Relaxed structures from a DFT study of a 5-layer stack of BN in Ab Bc Ca Bc Ab stacking; sites lettered from the bottom, anions in capitals

They can include metastable forms, forms that only their symmetry keeps from distorting, and reference structures, such as a clean host or a free molecule. Many lattices were held, and may come from another functional.

A free-standing sheet (5 B and 5 N atoms), relaxed in r2SCAN+rVV10:
10
Lattice="2.1632 -1.2489 0 2.1632 1.2489 0 0 0 27" pbc="T T F"
N 0 0 6.958
B 1.442 0 6.96
N 1.442 0 10.236
B 2.884 0 10.237
B 0 0 13.5
N 2.884 0 13.5
N 1.442 0 16.764
B 2.884 0 16.763
N 0 0 20.042
B 1.442 0 20.04

A free-standing sheet (5 B and 5 N atoms), relaxed in rev-vdW-DF2:
10
Lattice="2.1726 -1.2544 0 2.1726 1.2544 0 0 0 27" pbc="T T F"
N 0 0 6.966
B 1.448 0 6.967
N 1.448 0 10.238
B 2.897 0 10.239
B 0 0 13.5
N 2.897 0 13.5
N 1.448 0 16.762
B 2.897 0 16.761
N 0 0 20.034
B 1.448 0 20.033

A free-standing sheet (5 B and 5 N atoms), relaxed in optB86b-vdW:
10
Lattice="2.1739 -1.2551 0 2.1739 1.2551 0 0 0 27" pbc="T T F"
N 0 0 6.991
B 1.449 0 6.993
N 1.449 0 10.25
B 2.899 0 10.251
B 0 0 13.5
N 2.899 0 13.5
B 2.899 0 16.749
N 1.449 0 16.75
N 0 0 20.009
B 1.449 0 20.007

A free-standing sheet (5 B and 5 N atoms), relaxed in LDA:
10
Lattice="2.156 -1.2447 0 2.156 1.2447 0 0 0 27" pbc="T T F"
N 0 0 7.039
B 1.437 0 7.042
N 1.437 0 10.267
B 2.875 0 10.268
B 0 0 13.5
N 2.875 0 13.5
N 1.437 0 16.733
B 2.875 0 16.732
N 0 0 19.961
B 1.437 0 19.958
